Relaxed crystal structures

Rb3PbBi3 (Cm), relaxed in r2SCAN:
{"group": "Cm", "cell": {"a": 18.738, "b": 4.6, "c": 7.343, "beta": 95.44}, "sites": [["Rb", "2a", 0, 0, 0], ["Rb", "2a", 0.2876, 0, 0.738], ["Rb", "2a", 0.5813, 0, 0.4916], ["Pb", "2a", 0.2016, 0, 0.2543], ["Bi", "2a", 0.3659, 0, 0.2373], ["Bi", "2a", 0.6659, 0, 0.988], ["Bi", "2a", 0.9173, 0, 0.4907]]}

PtPbBi (P213), relaxed in r2SCAN:
{"group": "P2_13", "cell": {"a": 6.777}, "sites": [["Pt", "4a", 0.0041, 0.0041, 0.0041], ["Pb", "4a", 0.3669, 0.3669, 0.3669], ["Bi", "4a", 0.6299, 0.6299, 0.6299]]}

In5PbBi4 (I-4), relaxed in r2SCAN:
{"group": "I-4", "cell": {"a": 10.696, "c": 6.725}, "sites": [["Pb", "2a", 0, 0, 0], ["Bi", "8g", 0.1999, 0.4006, -0.0029], ["In", "2c", 0, 0.5, 0.25], ["In", "8g", 0.1964, 0.8994, 0.2471]]}

In4PbBi5 (I-4), relaxed in r2SCAN:
{"group": "I-4", "cell": {"a": 10.808, "c": 6.854}, "sites": [["Pb", "2a", 0, 0, 0], ["In", "8g", 0.1977, 0.4002, 0.0014], ["Bi", "2c", 0, 0.5, 0.25], ["Bi", "8g", 0.2062, 0.8969, 0.2596]]}

In9Pb2Bi9 (R3m), relaxed in r2SCAN:
{"group": "R3m", "cell": {"a": 4.791, "c": 117.501}, "sites": [["Pb", "3a", 0, 0, 0], ["In", "3a", 0, 0, 0.0249], ["Bi", "3a", 0, 0, 0.6999], ["In", "3a", 0, 0, 0.7248], ["Bi", "3a", 0, 0, 0.3997], ["In", "3a", 0, 0, 0.4246], ["Bi", "3a", 0, 0, 0.0995], ["In", "3a", 0, 0, 0.1244], ["Bi", "3a", 0, 0, 0.7993], ["In", "3a", 0, 0, 0.8242], ["Bi", "3a", 0, 0, 0.4991], ["In", "3a", 0, 0, 0.524], ["Bi", "3a", 0, 0, 0.1989], ["In", "3a", 0, 0, 0.2238], ["Bi", "3a", 0, 0, 0.8987], ["In", "3a", 0, 0, 0.9236], ["Bi", "3a", 0, 0, 0.5985], ["In", "3a", 0, 0, 0.6234], ["Bi", "3a", 0, 0, 0.2984], ["Pb", "3a", 0, 0, 0.324]]}

In9Pb2Bi9 (Pmm2), relaxed in r2SCAN:
{"group": "Pmm2", "cell": {"a": 4.798, "b": 4.793, "c": 33.891}, "sites": [["Pb", "1a", 0, 0, 0], ["In", "1b", 0, 0.5, 0.048], ["Bi", "1d", 0.5, 0.5, 0.0979], ["In", "1c", 0.5, 0, 0.1481], ["Bi", "1a", 0, 0, 0.1977], ["In", "1b", 0, 0.5, 0.2474], ["Bi", "1d", 0.5, 0.5, 0.2971], ["In", "1c", 0.5, 0, 0.3467], ["Bi", "1a", 0, 0, 0.3963], ["In", "1b", 0, 0.5, 0.446], ["Bi", "1d", 0.5, 0.5, 0.4956], ["In", "1c", 0.5, 0, 0.5452], ["Bi", "1a", 0, 0, 0.5949], ["In", "1b", 0, 0.5, 0.6445], ["Bi", "1d", 0.5, 0.5, 0.6942], ["In", "1c", 0.5, 0, 0.7438], ["Bi", "1a", 0, 0, 0.7936], ["In", "1b", 0, 0.5, 0.8432], ["Bi", "1d", 0.5, 0.5, 0.893], ["Pb", "1c", 0.5, 0, 0.9481]]}

In4PbBi4 (P3m1), relaxed in r2SCAN:
{"group": "P3m1", "cell": {"a": 4.794, "c": 35.232}, "sites": [["Pb", "1a", 0, 0, 0], ["In", "1a", 0, 0, 0.0829], ["Bi", "1c", "2/3", "1/3", 0.1106], ["In", "1c", "2/3", "1/3", 0.1939], ["Bi", "1b", "1/3", "2/3", 0.2212], ["In", "1b", "1/3", "2/3", 0.3043], ["Bi", "1a", 0, 0, 0.3316], ["In", "1a", 0, 0, 0.4147], ["Bi", "1c", "2/3", "1/3", 0.442], ["In", "1c", "2/3", "1/3", 0.5251], ["Bi", "1b", "1/3", "2/3", 0.5524], ["In", "1b", "1/3", "2/3", 0.6354], ["Bi", "1a", 0, 0, 0.6628], ["In", "1a", 0, 0, 0.7458], ["Bi", "1c", "2/3", "1/3", 0.7733], ["In", "1c", "2/3", "1/3", 0.8563], ["Bi", "1b", "1/3", "2/3", 0.8839], ["Pb", "1b", "1/3", "2/3", 0.9694]]}

Ga9Pb2Bi9 (R3m), relaxed in r2SCAN:
{"group": "R3m", "cell": {"a": 4.528, "c": 111.574}, "sites": [["Pb", "3a", 0, 0, 0], ["Ga", "3a", 0, 0, 0.0246], ["Bi", "3a", 0, 0, 0.6993], ["Ga", "3a", 0, 0, 0.7241], ["Bi", "3a", 0, 0, 0.3988], ["Ga", "3a", 0, 0, 0.4235], ["Bi", "3a", 0, 0, 0.0981], ["Ga", "3a", 0, 0, 0.1228], ["Bi", "3a", 0, 0, 0.7975], ["Ga", "3a", 0, 0, 0.8222], ["Bi", "3a", 0, 0, 0.4969], ["Ga", "3a", 0, 0, 0.5216], ["Bi", "3a", 0, 0, 0.1963], ["Ga", "3a", 0, 0, 0.221], ["Bi", "3a", 0, 0, 0.8956], ["Ga", "3a", 0, 0, 0.9203], ["Bi", "3a", 0, 0, 0.595], ["Ga", "3a", 0, 0, 0.6197], ["Bi", "3a", 0, 0, 0.2944], ["Pb", "3a", 0, 0, 0.3214]]}

In4PbBi5 (R3m), no spin, relaxed in r2SCAN:
{"group": "R3m", "cell": {"a": 4.775, "c": 117.634}, "sites": [["Pb", "3a", 0, 0, 0], ["In", "3a", 0, 0, 0.0249], ["Bi", "3a", 0, 0, 0.3664], ["In", "3a", 0, 0, 0.3913], ["Bi", "3a", 0, 0, 0.7329], ["In", "3a", 0, 0, 0.7578], ["Bi", "3a", 0, 0, 0.0994], ["In", "3a", 0, 0, 0.1243], ["Bi", "3a", 0, 0, 0.4659], ["In", "3a", 0, 0, 0.4908], ["Bi", "3a", 0, 0, 0.8324], ["In", "3a", 0, 0, 0.8573], ["Bi", "3a", 0, 0, 0.1989], ["In", "3a", 0, 0, 0.2237], ["Bi", "3a", 0, 0, 0.5654], ["In", "3a", 0, 0, 0.5903], ["Bi", "3a", 0, 0, 0.9318], ["Pb", "3a", 0, 0, 0.9576], ["Bi", "3a", 0, 0, 0.302], ["Bi", "3a", 0, 0, 0.6551]]}

In4PbBi5 (R3m), relaxed in r2SCAN:
{"group": "R3m", "cell": {"a": 4.778, "c": 117.637}, "sites": [["Bi", "3a", 0, 0, 0], ["In", "3a", 0, 0, 0.0247], ["Bi", "3a", 0, 0, 0.3663], ["In", "3a", 0, 0, 0.3912], ["Bi", "3a", 0, 0, 0.7328], ["In", "3a", 0, 0, 0.7577], ["Bi", "3a", 0, 0, 0.0993], ["In", "3a", 0, 0, 0.1241], ["Bi", "3a", 0, 0, 0.4658], ["In", "3a", 0, 0, 0.4906], ["Bi", "3a", 0, 0, 0.8322], ["In", "3a", 0, 0, 0.8571], ["Bi", "3a", 0, 0, 0.1987], ["In", "3a", 0, 0, 0.2235], ["Bi", "3a", 0, 0, 0.5652], ["In", "3a", 0, 0, 0.59], ["Bi", "3a", 0, 0, 0.9316], ["Pb", "3a", 0, 0, 0.9573], ["Bi", "3a", 0, 0, 0.3017], ["Pb", "3a", 0, 0, 0.6548]]}

In4PbBi5 (P3m1), relaxed in r2SCAN:
{"group": "P3m1", "cell": {"a": 4.765, "c": 39.714}, "sites": [["Bi", "1a", 0, 0, 0], ["In", "1a", 0, 0, 0.0735], ["Bi", "1b", "1/3", "2/3", 0.0983], ["In", "1b", "1/3", "2/3", 0.1719], ["Bi", "1c", "2/3", "1/3", 0.1968], ["In", "1c", "2/3", "1/3", 0.2704], ["Bi", "1a", 0, 0, 0.2953], ["In", "1a", 0, 0, 0.3689], ["Bi", "1b", "1/3", "2/3", 0.3937], ["In", "1b", "1/3", "2/3", 0.4673], ["Bi", "1c", "2/3", "1/3", 0.4921], ["In", "1c", "2/3", "1/3", 0.5657], ["Bi", "1a", 0, 0, 0.5906], ["In", "1a", 0, 0, 0.6642], ["Bi", "1b", "1/3", "2/3", 0.6891], ["In", "1b", "1/3", "2/3", 0.7627], ["Bi", "1c", "2/3", "1/3", 0.7874], ["Pb", "1c", "2/3", "1/3", 0.8646], ["Bi", "1a", 0, 0, 0.8989], ["Pb", "1c", "2/3", "1/3", 0.9644]]}

Ga4PbBi5 (R3m), relaxed in r2SCAN:
{"group": "R3m", "cell": {"a": 4.531, "c": 113.133}, "sites": [["Bi", "3a", 0, 0, 0], ["Ga", "3a", 0, 0, 0.0242], ["Bi", "3a", 0, 0, 0.3654], ["Ga", "3a", 0, 0, 0.3898], ["Bi", "3a", 0, 0, 0.7311], ["Ga", "3a", 0, 0, 0.7554], ["Bi", "3a", 0, 0, 0.0967], ["Ga", "3a", 0, 0, 0.121], ["Bi", "3a", 0, 0, 0.4623], ["Ga", "3a", 0, 0, 0.4866], ["Bi", "3a", 0, 0, 0.8279], ["Ga", "3a", 0, 0, 0.8522], ["Bi", "3a", 0, 0, 0.1934], ["Ga", "3a", 0, 0, 0.2178], ["Bi", "3a", 0, 0, 0.5591], ["Ga", "3a", 0, 0, 0.5834], ["Bi", "3a", 0, 0, 0.9246], ["Pb", "3a", 0, 0, 0.9515], ["Bi", "3a", 0, 0, 0.2977], ["Pb", "3a", 0, 0, 0.653]]}

InBi (P4/nmm), no spin, relaxed in r2SCAN:
{"group": "P4/nmm", "origin": 1, "cell": {"a": 4.854, "c": 5.368}, "sites": [["In", "2a", 0, 0, 0], ["Bi", "2c", 0, 0.5, 0.3541]]}
